Relaxed structures: Al0.1875Ga0.8125As0.75P0.25/Al0.0625Ga0.9375As on GaAs(001)

Each layer is strained to the substrate's lattice, and an alloy is one quasirandom cell.

A superlattice of the two layers (Al7As42Ga41P6), relaxed in r2SCAN:
96
Lattice="7.9917 0 0 0 7.9917 0 0 0 33.6091" pbc="T T T"
Ga 7.951 0.009 0.728
Ga 0.002 3.989 0.692
Ga 3.994 3.999 0.675
Ga 4.037 7.99 0.707
As 2.008 0.012 2.099
P 5.984 0.011 2.078
As 2.007 3.983 2.103
As 5.985 3.986 2.083
Ga 5.99 6.04 3.419
Al 2.048 1.994 3.535
Al 5.948 1.953 3.465
Ga 2.001 5.996 3.49
P 4.024 1.99 4.867
As 7.969 1.99 4.852
As 4.022 6 4.864
As 7.965 6.003 4.858
Ga 4.046 0.04 6.241
Ga 4.052 3.954 6.232
Ga 7.942 0.002 6.273
Ga 7.935 3.994 6.256
As 2.005 0.009 7.613
P 5.988 0.006 7.616
As 2.002 3.989 7.611
P 5.989 3.989 7.613
Ga 5.994 1.999 8.94
Ga 5.989 5.993 8.929
Al 1.996 1.993 9.023
Ga 2.003 6.001 9.009
As 4.02 1.991 10.385
As 7.967 1.99 10.388
As 4.021 6 10.382
As 7.967 6.002 10.387
Ga 7.934 0.005 11.824
Ga 4.012 4 11.777
Ga 7.976 3.992 11.787
Ga 4.053 7.988 11.807
As 2.006 0.011 13.174
P 5.984 0.009 13.198
As 2.006 3.983 13.176
As 5.986 3.989 13.205
Ga 5.992 6.041 14.542
Al 2.046 1.995 14.61
Al 5.947 1.954 14.585
Ga 1.999 5.995 14.561
P 4.002 1.988 15.963
As 7.987 1.987 15.954
As 4 6.002 15.963
As 7.987 6.006 15.964
Ga 3.994 0.041 17.345
Ga 4.005 3.953 17.328
Al 0.002 0.007 17.379
Ga 7.983 3.993 17.357
As 2.006 0.008 18.772
As 5.987 0.007 18.77
As 2.006 3.987 18.751
As 5.986 3.987 18.767
Ga 2 2.002 20.185
Ga 5.991 1.998 20.189
Ga 2.01 5.989 20.169
Ga 5.982 5.993 20.173
As 0.001 1.999 21.594
As 3.995 2 21.599
As 0.001 5.992 21.576
As 3.995 5.991 21.595
Ga 0 3.999 23.001
Ga 3.996 3.996 23.007
Ga 0.001 7.988 22.999
Ga 3.995 7.991 23.005
As 1.997 3.997 24.416
As 5.994 3.997 24.416
As 1.997 7.99 24.417
As 5.995 7.99 24.417
Ga 1.997 1.999 25.829
Ga 5.994 2 25.831
Ga 1.997 5.992 25.831
Ga 5.994 5.991 25.832
As 0.001 1.997 27.244
As 3.994 1.999 27.245
As 0.001 5.994 27.245
As 3.994 5.992 27.244
Al 0 0 28.653
Ga 0.004 3.996 28.657
Ga 3.992 3.997 28.662
Ga 3.996 7.99 28.658
As 1.996 3.997 30.085
As 5.996 3.997 30.067
As 1.994 7.99 30.065
As 5.997 7.99 30.065
Ga 1.999 1.987 31.49
Ga 5.993 1.998 31.476
Ga 1.995 6.005 31.495
Ga 5.997 5.994 31.482
As 4.002 1.991 32.892
As 7.986 1.99 32.895
As 4.002 6.002 32.891
As 7.986 6.004 32.912
